Relaxed surfaces of Te5Sb (C2221)

Miller indices refer to the conventional cell with roughly a = 14.6 Å, b = 4.4 Å, c = 26.4 Å. A slab's termination, or an adsorbate's site, needn't be the most stable one. Unless it was free, the lattice is the bulk crystal's, which may come from another functional.

A (001) slab (4 Sb and 20 Te atoms), relaxed in r2SCAN+D4:
24
Lattice="4.4163 0 0 2.2082 7.3985 0 0 0 37.7114" pbc="T T F"
Te 4.002 3.508 7.664
Te 1.739 0.484 7.93
Te 2.187 5.606 7.852
Te 1.822 0.934 10.638
Sb 4.111 3.092 10.742
Te 1.866 5.146 11.32
Te 4.061 2.205 13.559
Sb 1.947 4.256 14.092
Te 4.019 6.463 14.236
Te 4.045 6.964 16.948
Te 4.524 1.854 17.014
Te 1.904 3.951 17.267
Te 2.5 3.933 20.439
Te 4.3 1.839 20.69
Te 4.782 6.938 20.761
Te 4.784 6.461 23.481
Sb 2.461 4.253 23.627
Te 4.755 2.201 24.149
Te 2.566 5.137 26.397
Sb 4.725 3.081 26.976
Te 2.616 0.919 27.074
Te 2.693 0.459 29.778
Te 2.248 5.588 29.866
Te 4.836 3.493 30.037

A (001) slab (4 Sb and 20 Te atoms), relaxed in r2SCAN+D4:
24
Lattice="4.4163 0 0 2.2082 7.3985 0 0 0 37.7114" pbc="T T F"
Te 4.157 3.5 7.679
Te 2.327 5.593 7.849
Te 1.891 0.465 7.917
Te 1.921 0.938 10.621
Sb 4.224 3.082 10.736
Te 1.949 5.143 11.342
Te 4.157 2.201 13.552
Sb 2.041 4.246 14.091
Te 4.128 6.449 14.242
Te 4.607 1.843 17.026
Te 4.118 6.957 16.958
Te 1.968 3.963 17.302
Te 2.446 3.963 20.41
Te 4.224 1.844 20.685
Te 4.712 6.957 20.753
Te 4.706 6.45 23.469
Sb 2.375 4.246 23.62
Te 4.676 2.201 24.159
Te 2.463 5.143 26.37
Sb 4.608 3.082 26.975
Te 2.492 0.938 27.091
Te 2.531 0.467 29.796
Te 2.093 5.595 29.861
Te 4.681 3.5 30.033

A (310) slab (16 Sb and 80 Te atoms), relaxed in r2SCAN+D4:
96
Lattice="9.9309 0 0 0 26.2826 0 0 0 29.4854" pbc="T T F"
Te 1.63 14.375 7.379
Te 4.329 14.833 7.501
Te 1.404 11.64 7.573
Te 4.272 24.353 9.046
Te 3.63 4.598 9.088
Te 3.621 21.669 9.28
Te 3.961 1.93 9.52
Te 6.956 24.412 9.524
Sb 0.843 4.714 9.605
Te 7.419 5.645 9.636
Te 7.454 20.684 9.664
Te 1.278 7.444 9.811
Te 1.249 18.887 9.779
Sb 0.77 21.611 9.777
Te 4.951 14.905 10.184
Te 1.755 11.257 10.283
Sb 8.465 8.107 10.354
Sb 8.426 18.193 10.399
Te 5.089 8.622 10.508
Te 4.553 11.311 10.464
Te 8.592 14.589 10.523
Te 5.086 17.663 10.545
Te 8.388 11.753 10.733
Te 1.404 15.029 10.709
Te 4.542 1.891 12.241
Te 7.46 24.953 12.198
Te 7.299 1.51 12.334
Te 0.711 4.552 12.483
Sb 7.399 4.858 12.488
Te 1.334 24.468 12.468
Sb 7.282 21.448 12.56
Te 0.646 21.792 12.633
Te 4.111 24.403 12.741
Te 1.05 1.819 12.857
Te 4.543 5.619 12.886
Te 4.49 20.607 12.909
Te 8.307 7.469 13.171
Te 8.325 18.899 13.196
Sb 5.217 8.305 13.406
Te 8.783 11.235 13.432
Te 1.889 15.068 13.478
Sb 5.178 17.944 13.514
Te 1.656 11.216 13.734
Te 2.223 8.495 13.788
Te 5.581 14.597 13.791
Te 2.242 17.794 13.797
Te 8.354 15.01 13.877
Te 5.397 11.706 14.025
Te 4.534 24.847 15.46
Te 1.577 1.868 15.609
Te 4.35 1.456 15.694
Te 7.689 4.652 15.689
Te 7.707 21.636 15.697
Te 8.274 24.358 15.752
Te 8.042 1.927 16.007
Sb 4.753 4.803 15.972
Sb 4.714 21.446 16.08
Te 1.148 24.376 16.054
Te 1.606 5.757 16.29
Te 1.623 20.61 16.315
Te 5.441 7.466 16.577
Te 8.88 14.961 16.628
Te 5.388 18.761 16.6
Te 5.82 11.262 16.745
Sb 2.648 8.307 16.926
Te 9.284 8.65 16.853
Te 8.597 11.327 17.017
Te 9.22 17.693 17.003
Sb 2.531 18 16.998
Te 2.632 14.651 17.152
Te 5.389 15.032 17.245
Te 2.471 11.811 17.287
Te 8.527 1.888 18.777
Te 1.543 24.895 18.752
Te 4.845 4.522 18.94
Te 1.339 1.448 18.963
Te 4.842 21.764 18.977
Te 5.378 24.452 19.022
Sb 1.505 5.052 19.086
Sb 1.466 21.249 19.132
Te 8.176 24.398 19.202
Te 4.98 1.764 19.302
Te 8.681 5.746 19.707
Sb 9.161 8.47 19.709
Te 8.652 20.585 19.675
Te 2.477 7.542 19.821
Te 2.512 18.786 19.85
Sb 9.088 17.855 19.88
Te 2.975 11.271 19.962
Te 5.97 15.071 19.965
Te 6.31 8.527 20.205
Te 5.659 11.211 20.439
Te 6.301 17.739 20.398
Te 8.527 24.782 21.912
Te 5.602 1.692 21.984
Te 8.301 1.234 22.107

A (310) slab (24 Sb and 120 Te atoms), relaxed in r2SCAN+D4:
144
Lattice="9.9309 0 0 0 26.2826 0 0 0 36.0658" pbc="T T F"
Te 1.625 14.361 7.321
Te 1.352 11.626 7.5
Te 4.326 14.791 7.491
Te 3.584 4.619 9.167
Te 4.216 24.343 9.157
Te 3.545 21.657 9.305
Te 3.961 1.957 9.602
Sb 0.783 4.701 9.63
Te 6.904 24.409 9.636
Te 7.37 5.628 9.706
Te 7.383 20.684 9.686
Te 1.207 7.435 9.832
Te 1.183 18.897 9.805
Sb 0.676 21.613 9.774
Te 1.685 11.238 10.21
Te 4.906 14.908 10.185
Sb 8.397 8.109 10.395
Te 4.483 11.273 10.387
Sb 8.344 18.192 10.421
Te 5.031 8.587 10.496
Te 8.545 14.592 10.456
Te 5.049 17.663 10.521
Te 1.362 15.009 10.617
Te 8.322 11.772 10.675
Te 4.49 1.907 12.333
Te 7.386 24.951 12.314
Te 7.248 1.515 12.442
Te 0.675 4.569 12.504
Te 1.241 24.489 12.513
Sb 7.42 4.864 12.568
Sb 7.254 21.457 12.612
Te 0.583 21.802 12.626
Te 4.019 24.426 12.79
Te 0.992 1.84 12.915
Te 4.507 5.623 12.926
Te 4.427 20.623 12.935
Te 8.24 7.515 13.227
Te 8.25 18.883 13.221
Sb 5.159 8.336 13.405
Te 8.72 11.274 13.398
Te 1.861 15.025 13.386
Sb 5.102 17.949 13.537
Te 1.607 11.276 13.67
Te 2.132 8.556 13.76
Te 5.561 14.613 13.795
Te 2.156 17.737 13.807
Te 8.328 15.044 13.869
Te 5.382 11.704 13.954
Te 4.434 24.846 15.515
Te 1.519 1.86 15.687
Te 7.633 21.622 15.71
Te 4.295 1.431 15.775
Te 7.657 4.693 15.754
Sb 4.643 4.872 15.873
Te 8.175 24.334 15.876
Sb 4.535 21.391 15.984
Te 8.006 1.966 16.092
Te 1.053 24.37 16.096
Te 1.614 5.636 16.192
Te 1.602 20.62 16.26
Te 5.308 7.516 16.564
Te 8.874 15.04 16.633
Te 5.318 18.761 16.568
Te 5.85 11.253 16.686
Sb 2.411 8.271 16.797
Te 8.665 11.227 16.883
Sb 2.318 17.981 16.947
Te 9.169 8.518 17.063
Te 2.668 14.596 17.086
Te 9.21 17.754 17.053
Te 5.441 15.042 17.2
Te 2.515 11.673 17.26
Te 1.524 24.814 18.805
Te 8.529 1.9 18.866
Te 1.371 1.454 18.98
Te 4.76 4.612 19.013
Te 4.8 21.659 19.003
Sb 1.72 4.839 19.119
Te 5.305 24.368 19.182
Sb 1.628 21.412 19.269
Te 5.096 1.899 19.432
Te 8.12 24.394 19.379
Te 8.651 5.62 19.498
Te 8.662 20.657 19.502
Te 2.437 7.478 19.806
Te 2.425 18.777 19.874
Te 2.986 11.229 19.97
Te 5.964 15.108 19.974
Sb 9.435 8.249 20.081
Te 5.795 11.193 20.19
Sb 9.327 18.013 20.193
Te 9.674 14.573 20.291
Te 6.312 17.834 20.312
Te 6.337 8.481 20.356
Te 2.52 15.002 20.378
Te 9.536 11.704 20.55
Te 8.588 24.845 22.112
Te 5.642 1.903 22.197
Te 8.409 1.472 22.271
Te 1.882 4.596 22.258
Te 1.907 21.698 22.306
Te 2.432 24.417 22.396
Sb 8.867 4.807 22.529
Te 2.178 1.884 22.68
Sb 8.81 21.478 22.661
Te 5.25 24.415 22.668
Te 5.719 5.741 22.845
Te 5.73 20.656 22.839
Te 9.543 7.481 23.131
Te 9.463 18.764 23.14
Te 3.047 14.982 23.151
Te 0.02 11.285 23.276
Te 3.456 8.661 23.439
Sb 6.716 8.316 23.454
Sb 6.55 18.005 23.498
Te 2.798 11.347 23.553
Te 6.722 14.656 23.624
Te 3.364 17.71 23.561
Te 9.48 15.048 23.733
Te 6.584 11.809 23.751
Te 2.677 1.867 25.449
Te 5.648 24.913 25.391
Te 8.921 4.522 25.545
Te 5.425 1.451 25.61
Sb 5.625 5.05 25.645
Te 8.939 21.729 25.57
Sb 5.573 21.25 25.671
Te 9.487 24.414 25.679
Te 9.064 1.767 25.881
Te 2.354 24.38 25.856
Te 2.832 20.577 26.234
Te 2.856 5.756 26.261
Sb 3.363 8.472 26.291
Te 6.587 7.543 26.379
Te 7.066 11.268 26.43
Sb 3.256 17.842 26.436
Te 6.6 18.769 26.36
Te 0.078 15.099 26.464
Te 0.494 8.516 26.761
Te 9.753 11.201 26.909
Te 0.455 17.76 26.899
Te 9.644 1.65 28.575
Te 2.687 24.767 28.566
Te 2.414 1.219 28.744

A (101) slab (8 Sb and 40 Te atoms), relaxed in r2SCAN+D4 with the first 20 atoms held:
48
Lattice="4.4163 0 0 0 30.1617 0 0 0 28.9288" pbc="T T F"
Te 2.328 21.025 11.761
Te 2.515 1.806 12.127
Sb 2.763 29.199 12.526
Te 4.296 6.403 12.577
Te 1.906 18.434 12.615
Te 4.109 15.329 13.004
Te 2.293 10.778 13.587
Te 4.039 22.122 13.705
Te 2.123 26.06 13.943
Te 0.302 4.329 14.349
Te 0.302 30.025 14.58
Te 2.123 8.294 14.986
Te 4.039 12.232 15.224
Te 2.293 23.575 15.342
Te 4.109 19.025 15.924
Te 1.906 15.92 16.314
Sb 2.763 5.154 16.403
Te 4.296 27.95 16.352
Te 2.515 2.386 16.802
Te 2.328 13.329 17.168
Te 0.183 7.18 7.309
Te 2.565 1.132 7.955
Te 4.278 4.709 8.548
Te 1.94 8.608 8.91
Te 1.948 15.35 9.477
Sb 0.445 1.28 9.853
Te 4.12 12.222 9.863
Te 2.22 24.367 10.092
Te 0.328 28.659 10.43
Te 2.547 5.272 10.67
Te 0.194 9.684 10.836
Sb 3.835 17.117 10.871
Sb 1.611 13.602 11.613
Te 0.243 25.37 11.729
Te 0.243 8.984 17.2
Sb 1.611 20.751 17.316
Sb 3.835 17.237 18.058
Te 0.194 24.669 18.093
Te 2.547 29.082 18.258
Te 0.328 5.694 18.499
Te 2.22 9.987 18.837
Sb 0.445 2.912 19.075
Te 4.12 22.132 19.065
Te 1.948 19.003 19.452
Te 1.94 25.746 20.019
Te 4.278 29.645 20.381
Te 2.565 3.06 20.974
Te 0.183 27.173 21.62

A (101) slab (8 Sb and 40 Te atoms), relaxed in r2SCAN+D4 with the first 20 atoms held:
48
Lattice="4.4163 0 0 0 30.1617 0 0 0 28.9288" pbc="T T F"
Te 2.328 21.025 11.761
Te 2.515 1.806 12.127
Sb 2.763 29.199 12.526
Te 4.296 6.403 12.577
Te 1.906 18.434 12.615
Te 4.109 15.329 13.004
Te 2.293 10.778 13.587
Te 4.039 22.122 13.705
Te 2.123 26.06 13.943
Te 0.302 4.329 14.349
Te 0.302 30.025 14.58
Te 2.123 8.294 14.986
Te 4.039 12.232 15.224
Te 2.293 23.575 15.342
Te 4.109 19.025 15.924
Te 1.906 15.92 16.314
Sb 2.763 5.154 16.403
Te 4.296 27.95 16.352
Te 2.515 2.386 16.802
Te 2.328 13.329 17.168
Te 0.143 7.177 7.329
Te 2.56 1.091 7.944
Te 4.258 4.697 8.565
Te 1.905 8.604 8.926
Te 1.94 15.374 9.472
Sb 0.449 1.29 9.842
Te 4.124 12.248 9.859
Te 2.223 24.271 10.134
Te 0.334 28.676 10.431
Te 2.526 5.264 10.685
Te 0.16 9.703 10.845
Sb 3.859 17.122 10.873
Sb 1.651 13.614 11.606
Te 0.286 25.343 11.753
Te 0.286 9.01 17.176
Sb 1.651 20.74 17.323
Sb 3.859 17.232 18.055
Te 0.16 24.65 18.084
Te 2.526 29.089 18.244
Te 0.334 5.677 18.498
Te 2.223 10.082 18.795
Sb 0.449 2.901 19.086
Te 4.124 22.106 19.07
Te 1.94 18.979 19.457
Te 1.905 25.75 20.003
Te 4.258 29.656 20.364
Te 2.56 3.101 20.985
Te 0.143 27.176 21.599

A (313) slab (16 Sb and 80 Te atoms), relaxed in r2SCAN+D4 with the first 40 atoms held:
96
Lattice="9.9309 0 0 -1.093 28.0749 0 0 0 27.9029" pbc="T T F"
Sb 7.545 12.937 11.456
Te 4.269 13.077 11.904
Te -0.049 5.897 12.016
Te -0.159 8.638 12.334
Sb 6.832 8.91 12.428
Te 2.971 23.831 12.409
Te 6.811 22.629 12.457
Te 0.79 15.673 12.611
Sb -0.18 22.896 12.566
Te 5.329 26.844 12.623
Te -0.768 25.64 12.679
Te 3.595 15.596 12.811
Sb 2.052 26.444 12.867
Te 3.681 9.511 13.161
Te 7.346 15.91 13.3
Te 3.345 1.821 13.436
Te 7.096 1.263 13.599
Te -0.03 1.189 13.8
Te 3.755 19.2 13.973
Te 7.42 11.05 14.149
Te 7.46 18.623 14.184
Sb 4.6 11.78 14.537
Te 0.287 19.013 14.465
Te 3.231 4.445 14.558
Te 0.473 4.924 14.603
Te 1.323 11.92 14.984
Te 6.936 4.741 15.096
Te 6.825 7.481 15.414
Sb 3.886 7.754 15.508
Te 3.865 21.472 15.537
Te 0.025 22.674 15.489
Sb 6.805 21.739 15.646
Te 7.775 14.516 15.691
Te 2.383 25.688 15.703
Te 6.217 24.483 15.759
Te 0.649 14.439 15.891
Sb -0.894 25.287 15.948
Te 0.735 8.354 16.242
Te 4.4 14.753 16.38
Te 0.399 0.664 16.517
Te 3.179 18.231 7.24
Te -0.553 21.446 8.133
Te 3.229 20.844 8.26
Te 6.666 21.037 8.515
Te 2.998 7.079 8.908
Te 7.339 14.307 8.927
Te 5.794 24.95 9.168
Te 2.81 9.755 9.339
Te 3.718 16.788 9.477
Te -0.277 23.775 9.523
Sb 2.999 24.2 9.541
Te 8.199 27.836 9.552
Sb 0.014 9.856 9.694
Te 6.496 16.773 9.719
Te 2.135 26.818 9.767
Sb 5.322 27.603 9.858
Te 6.557 10.687 10.143
Te 5.965 2.824 10.264
Te 0.243 17.037 10.283
Te 3.21 2.304 10.707
Te -0.028 2.107 10.805
Te 0.429 12.252 10.989
Te 3.085 20.249 11.082
Te 0.313 19.691 11.242
Te 6.639 20.173 11.192
Te 6.157 5.457 11.414
Te 3.472 6.077 11.464
Te 4.248 0.096 16.64
Te 7.388 0.185 16.794
Te 7.103 18.047 17.145
Te 4.459 9.878 17.248
Te 4.446 17.447 17.241
Te 0.618 18.13 17.165
Sb 1.684 10.66 17.571
Te 0.33 3.367 17.669
Te 7.529 3.858 17.68
Te 8.271 10.747 17.993
Te 4.012 3.714 18.313
Sb 3.749 20.721 18.351
Te 3.95 6.475 18.513
Sb 0.817 6.644 18.577
Te 0.925 20.405 18.631
Te 6.989 21.691 18.604
Sb 5.938 24.263 18.666
Te 4.85 13.39 18.753
Te 3.205 23.416 18.832
Te -0.598 24.655 18.845
Te 7.58 13.229 18.974
Te 2.953 27.214 19.389
Te 7.88 6.988 19.487
Te 6.374 27.774 19.612
Te 0.253 27.118 19.74
Te 1.466 8.742 20.317
Sb 8.631 9.416 20.501
Te 7.385 2.265 20.688
Te 4.763 2.963 20.868

A (102) slab (24 Sb and 120 Te atoms), relaxed in r2SCAN+D4 with the first 56 atoms held:
144
Lattice="8.8327 0 0 0 39.5801 0 0 0 29.0771" pbc="T T F"
Te 2.585 11.684 11.516
Te 7.002 11.684 11.516
Te 2.51 2.29 12.111
Te 6.927 2.29 12.111
Sb 0.555 7.886 12.111
Sb 4.971 7.886 12.111
Te 4.109 26.376 12.053
Te 8.525 26.376 12.053
Te 0.12 32.442 12.378
Te 4.536 32.442 12.378
Te 2.293 17.818 12.529
Te 6.71 17.818 12.529
Sb 1.653 28.438 12.788
Sb 6.069 28.438 12.788
Te 4.331 37.914 12.801
Te 8.747 37.914 12.801
Te 4.296 13.352 13
Te 8.713 13.352 13
Te 0.307 5.398 13.39
Te 4.724 5.398 13.39
Te 1.906 23.567 13.432
Te 6.322 23.567 13.432
Te 4.039 19.725 13.603
Te 8.456 19.725 13.603
Te 1.831 34.113 13.859
Te 6.247 34.113 13.859
Te 4.114 30.271 14.03
Te 8.531 30.271 14.03
Te 2.515 8.86 14.072
Te 6.932 8.86 14.072
Te 2.088 0.906 14.463
Te 6.505 0.906 14.463
Te 2.123 15.925 14.661
Te 6.539 15.925 14.661
Sb 3.861 25.4 14.674
Sb 8.278 25.4 14.674
Te 0.085 36.02 14.933
Te 4.502 36.02 14.933
Te 2.328 21.396 15.084
Te 6.744 21.396 15.084
Sb 2.763 6.372 15.351
Sb 7.18 6.372 15.351
Te 0.302 11.968 15.351
Te 4.718 11.968 15.351
Te 1.901 27.462 15.409
Te 6.317 27.462 15.409
Te 0.377 2.574 15.947
Te 4.793 2.574 15.947
Te 0.377 17.216 16.428
Te 4.793 17.216 16.428
Te 0.302 7.822 17.024
Te 4.718 7.822 17.024
Sb 2.763 13.418 17.024
Sb 7.18 13.418 17.024
Te 1.901 31.908 16.966
Te 6.317 31.908 16.966
Te 1.935 20.845 7.114
Te 6.346 20.844 7.11
Te 2.404 26.827 7.438
Te 6.779 26.851 7.47
Sb 2.455 2.394 7.589
Sb 7.009 2.658 7.587
Te 0.141 12.32 7.649
Te 2.084 31.931 7.624
Te 4.562 12.311 7.659
Te 7.647 6.803 7.889
Sb 3.834 22.939 7.925
Sb 8.24 22.935 7.916
Te 1.468 7.703 8.086
Te 5.489 36.336 8.228
Te 6.823 32.624 8.321
Te 4.093 17.952 8.444
Te 8.515 17.965 8.427
Te 7.03 0.005 8.534
Te 2.501 39.387 8.609
Te 1.883 14.206 8.694
Te 6.31 14.191 8.711
Te 4.177 28.569 8.746
Te 8.558 28.562 8.848
Te 0.443 33.844 8.766
Te 4.672 3.3 9.227
Te 1.926 24.763 9.18
Te 6.334 24.753 9.188
Te 0.336 3.326 9.323
Te 4.337 10.436 9.712
Te 8.742 10.457 9.736
Sb 1.601 19.802 9.673
Sb 6.019 19.794 9.67
Te 3.833 34.804 9.717
Te 2.36 30.385 9.917
Te 6.842 30.475 10.046
Te 4.584 15.849 10.171
Te 0.152 15.858 10.153
Te 2.409 6.435 10.32
Te 7.47 36.674 10.313
Te 6.985 6.253 10.486
Te 4.091 21.86 10.484
Te 8.507 21.871 10.478
Sb 0.414 0.655 10.593
Sb 4.875 0.723 10.559
Te 2.393 36.762 11.154
Te 2.358 37.967 17.263
Te 6.783 37.978 17.273
Te 4.489 23.44 17.397
Te 0.014 23.448 17.495
Te 2.171 3.807 17.716
Te 6.607 3.814 17.739
Sb 3.826 33.991 17.731
Sb 8.235 34.001 17.756
Te 2.07 18.916 17.939
Te 2.244 10.821 17.96
Te 6.389 18.781 18.143
Te 7.112 10.8 18.307
Te 4.11 29.066 18.277
Te 8.528 29.115 18.26
Te 1.793 25.31 18.545
Te 6.299 25.274 18.56
Te 4.078 0.036 18.743
Te 8.509 0.049 18.742
Te 0.298 14.324 18.966
Te 1.9 35.843 18.97
Te 6.308 35.852 18.976
Te 4.675 14.006 19.17
Te 4.234 6.423 19.37
Te 4.212 21.491 19.387
Te 8.731 6.574 19.468
Sb 1.622 30.899 19.549
Sb 6.038 30.878 19.543
Te 2.364 1.943 19.793
Te 6.791 1.947 19.806
Te 4.483 26.935 19.964
Te 0.012 26.963 19.957
Sb 4.908 11.367 20.103
Sb 0.323 11.653 20.087
Te 8.722 21.934 20.178
Te 4.146 32.993 20.314
Te 8.549 32.984 20.333
Te 5.57 17.495 20.372
Te 2.809 18.071 20.438
Te 2.147 7.776 20.535
Te 2.435 22.58 21.115
Te 7.459 9.081 21.273
Te 7.611 23.625 21.84
Te 6.744 11.651 22.251

A (102) slab (24 Sb and 120 Te atoms), relaxed in r2SCAN+D4 with the first 56 atoms held:
144
Lattice="8.8327 0 0 0 39.5801 0 0 0 29.0771" pbc="T T F"
Te 2.585 11.684 11.516
Te 7.002 11.684 11.516
Te 2.51 2.29 12.111
Te 6.927 2.29 12.111
Sb 0.555 7.886 12.111
Sb 4.971 7.886 12.111
Te 4.109 26.376 12.053
Te 8.525 26.376 12.053
Te 0.12 32.442 12.378
Te 4.536 32.442 12.378
Te 2.293 17.818 12.529
Te 6.71 17.818 12.529
Sb 1.653 28.438 12.788
Sb 6.069 28.438 12.788
Te 4.331 37.914 12.801
Te 8.747 37.914 12.801
Te 4.296 13.352 13
Te 8.713 13.352 13
Te 0.307 5.398 13.39
Te 4.724 5.398 13.39
Te 1.906 23.567 13.432
Te 6.322 23.567 13.432
Te 4.039 19.725 13.603
Te 8.456 19.725 13.603
Te 1.831 34.113 13.859
Te 6.247 34.113 13.859
Te 4.114 30.271 14.03
Te 8.531 30.271 14.03
Te 2.515 8.86 14.072
Te 6.932 8.86 14.072
Te 2.088 0.906 14.463
Te 6.505 0.906 14.463
Te 2.123 15.925 14.661
Te 6.539 15.925 14.661
Sb 3.861 25.4 14.674
Sb 8.278 25.4 14.674
Te 0.085 36.02 14.933
Te 4.502 36.02 14.933
Te 2.328 21.396 15.084
Te 6.744 21.396 15.084
Sb 2.763 6.372 15.351
Sb 7.18 6.372 15.351
Te 0.302 11.968 15.351
Te 4.718 11.968 15.351
Te 1.901 27.462 15.409
Te 6.317 27.462 15.409
Te 0.377 2.574 15.947
Te 4.793 2.574 15.947
Te 0.377 17.216 16.428
Te 4.793 17.216 16.428
Te 0.302 7.822 17.024
Te 4.718 7.822 17.024
Sb 2.763 13.418 17.024
Sb 7.18 13.418 17.024
Te 1.901 31.908 16.966
Te 6.317 31.908 16.966
Te 1.941 20.849 7.111
Te 6.352 20.847 7.107
Te 2.408 26.829 7.428
Te 6.768 26.849 7.469
Sb 2.468 2.347 7.578
Sb 6.954 2.578 7.562
Te 0.14 12.318 7.65
Te 2.022 31.945 7.632
Te 4.56 12.308 7.659
Te 7.654 6.825 7.885
Sb 3.846 22.941 7.923
Sb 8.252 22.937 7.913
Te 1.477 7.709 8.092
Te 5.478 36.18 8.1
Te 4.099 17.957 8.44
Te 8.52 17.969 8.424
Te 6.781 32.658 8.369
Te 2.503 39.358 8.629
Te 7.01 39.492 8.597
Te 1.883 14.205 8.692
Te 6.309 14.19 8.709
Te 4.17 28.58 8.743
Te 8.553 28.554 8.846
Te 0.417 33.872 8.796
Te 4.688 3.28 9.228
Te 6.338 24.749 9.188
Te 1.933 24.766 9.173
Te 0.303 3.282 9.268
Te 4.338 10.434 9.713
Te 8.745 10.457 9.739
Sb 1.612 19.804 9.669
Sb 6.03 19.795 9.667
Te 3.796 34.798 9.713
Te 2.345 30.387 9.913
Te 6.842 30.465 10.049
Te 0.15 15.859 10.149
Te 4.583 15.85 10.167
Te 2.401 6.419 10.321
Te 7.326 36.712 10.278
Te 6.986 6.261 10.478
Te 4.096 21.859 10.481
Te 8.512 21.87 10.476
Sb 0.39 0.632 10.595
Sb 4.855 0.707 10.593
Te 2.384 36.769 11.16
Te 2.354 37.966 17.26
Te 6.779 37.976 17.271
Te 4.489 23.439 17.394
Te 0.012 23.449 17.493
Te 2.172 3.808 17.717
Te 6.608 3.814 17.742
Sb 3.834 33.991 17.729
Sb 8.241 34.001 17.755
Te 2.07 18.914 17.941
Te 2.242 10.822 17.961
Te 6.389 18.783 18.142
Te 7.114 10.801 18.309
Te 4.111 29.069 18.277
Te 8.53 29.118 18.262
Te 1.79 25.31 18.544
Te 6.299 25.272 18.556
Te 4.075 0.034 18.74
Te 8.504 0.046 18.741
Te 0.299 14.325 18.965
Te 1.903 35.84 18.967
Te 6.308 35.848 18.975
Te 4.675 14.006 19.171
Te 4.238 6.422 19.37
Te 4.211 21.491 19.386
Te 8.736 6.577 19.471
Sb 6.044 30.879 19.544
Sb 1.628 30.9 19.551
Te 2.362 1.941 19.792
Te 6.788 1.944 19.806
Te 4.483 26.935 19.961
Te 0.011 26.961 19.957
Sb 4.908 11.367 20.103
Sb 0.325 11.657 20.088
Te 8.728 21.935 20.18
Te 4.146 32.992 20.314
Te 8.549 32.983 20.332
Te 5.573 17.493 20.37
Te 2.813 18.071 20.44
Te 2.153 7.777 20.536
Te 2.439 22.589 21.114
Te 7.459 9.083 21.275
Te 7.623 23.632 21.842
Te 6.743 11.652 22.252

A (115) slab (16 Sb and 80 Te atoms), relaxed in r2SCAN+D4 with the first 38 atoms held:
96
Lattice="7.721 0 0 -1.4058 33.7415 0 0 0 28.3342" pbc="T T F"
Te 6.923 4.875 11.569
Te 1.919 21.717 11.605
Te 5.403 30.787 11.664
Sb 0.892 12.65 11.93
Te 0.855 0.419 12.092
Sb 0.546 16.83 12.204
Te 6.098 20.549 12.313
Sb 2.755 29.037 12.531
Te 4.517 25.067 12.73
Te 4.109 3.293 12.795
Te 2.675 8.12 12.828
Te 3.469 19.923 13.094
Te 1.968 24.04 13.266
Te 0.092 28.031 13.321
Sb 4.363 32.851 13.259
Te 6.874 6.994 13.484
Te 1.48 2.664 13.574
Te 5.46 15.969 13.733
Te 5.965 12.177 13.825
Te 1.857 31.398 13.756
Te 1.789 14.351 13.975
Te 2.291 10.553 14.074
Te 6.167 23.64 14.506
Te 4.325 6.689 14.601
Te 5.659 2.221 14.865
Te 0.656 19.063 14.901
Te 4.14 28.133 14.961
Sb -0.371 9.996 15.226
Te 5.907 31.507 15.389
Sb 7.004 14.176 15.5
Te 4.835 17.896 15.609
Sb 1.492 26.383 15.827
Te 3.254 22.413 16.026
Te 2.846 0.639 16.091
Te 1.412 5.466 16.124
Te 2.206 17.269 16.39
Sb 3.1 30.197 16.556
Te 5.611 4.34 16.78
Te 0.773 17.498 7.15
Te 0.16 21.359 7.148
Te 0.89 28.856 8.196
Te -1.155 33.449 8.255
Te 3.151 24.509 8.489
Te 1.18 7.284 8.697
Sb 1.899 15.354 8.711
Te 2.17 2.996 8.866
Sb 1.295 19.528 8.959
Te -0.395 23.31 8.982
Sb 4.211 31.733 9.243
Te 6.206 27.792 9.343
Te 5.427 5.78 9.453
Te 4.154 10.803 9.48
Te 4.714 22.632 9.71
Sb 7.147 1.672 9.959
Te 0.613 9.504 10.176
Te 1.408 30.664 10.173
Te 2.699 5.238 10.256
Te -0.453 14.864 10.306
Te 3.384 26.607 10.313
Te 6.622 18.65 10.352
Te 4.552 0.241 10.49
Te 3.038 17.005 10.638
Te 3.587 13.158 10.773
Te 5.707 9.293 11.255
Te -0.322 26.226 11.29
Te 6.473 25.362 16.685
Te 0.214 0.043 16.843
Te 4.218 13.413 16.9
Te 0.656 21.539 16.863
Te 4.827 9.508 17.03
Te 0.497 28.804 17.151
Te 1.174 7.944 17.326
Te 0.557 11.708 17.259
Te 3.068 4.064 17.895
Te 4.796 21.039 17.903
Te -0.587 16.427 18.186
Te 3.034 33.37 18.154
Te 2.755 25.64 18.311
Sb 6.501 7.193 18.687
Sb 5.884 11.285 18.848
Te 4.482 28.896 18.779
Te 3.637 15.257 18.875
Sb -0.052 24.073 18.971
Te 1.546 20.082 19.073
Te 0.067 2.941 19.349
Te 1.045 14.704 19.624
Te 0.304 31.013 19.636
Te -0.727 18.754 19.749
Sb 1.429 27.882 19.677
Te 5.237 22.797 19.948
Te 4.245 1.668 20.056
Te 5.348 31.115 20.151
Te -0.944 26.343 20.341
Te 0.068 5.426 20.619
Te 6.856 9.146 20.599
Te 1.668 1.432 21
